Relaxed structures from a DFT study of gaseous WF3Cl3; name: trichlorotrifluorotungsten

They can include metastable forms and fragments. An ion may have rearranged or come apart. Learned potentials proposed many of the starting structures.

The neutral form of WF3Cl3 (3 Cl, 3 F and 1 W atoms, singlet), relaxed in ωB97X-D3(BJ):
7
pbc="F F F"
W 0.005 -0.032 0
F -0.518 -0.181 1.756
F 0.534 0.048 -1.758
F 0.308 -1.854 -0.029
Cl 2.159 0.252 0.661
Cl -2.13 -0.43 -0.665
Cl -0.358 2.198 0.036

The cation of WF3Cl3 (3 Cl, 3 F and 1 W atoms, charge +1, doublet), relaxed in ωB97X-D3(BJ):
7
pbc="F F F"
W 0.213 -0.138 0.058
F -0.428 -0.297 1.748
F 0.669 -0.051 -1.697
F 0.262 -1.936 -0.055
Cl 2.151 0.587 0.728
Cl -2.091 -0.139 -0.676
Cl -0.776 1.975 -0.106

The anion of WF3Cl3 (3 Cl, 3 F and 1 W atoms, charge -1, doublet), relaxed in ωB97X-D3(BJ):
7
pbc="F F F"
W 0.009 -0.045 0.002
F -0.551 -0.118 1.765
F 0.566 0.005 -1.764
F 0.357 -1.922 0.045
Cl 2.221 0.331 0.713
Cl -2.185 -0.52 -0.708
Cl -0.417 2.268 -0.052
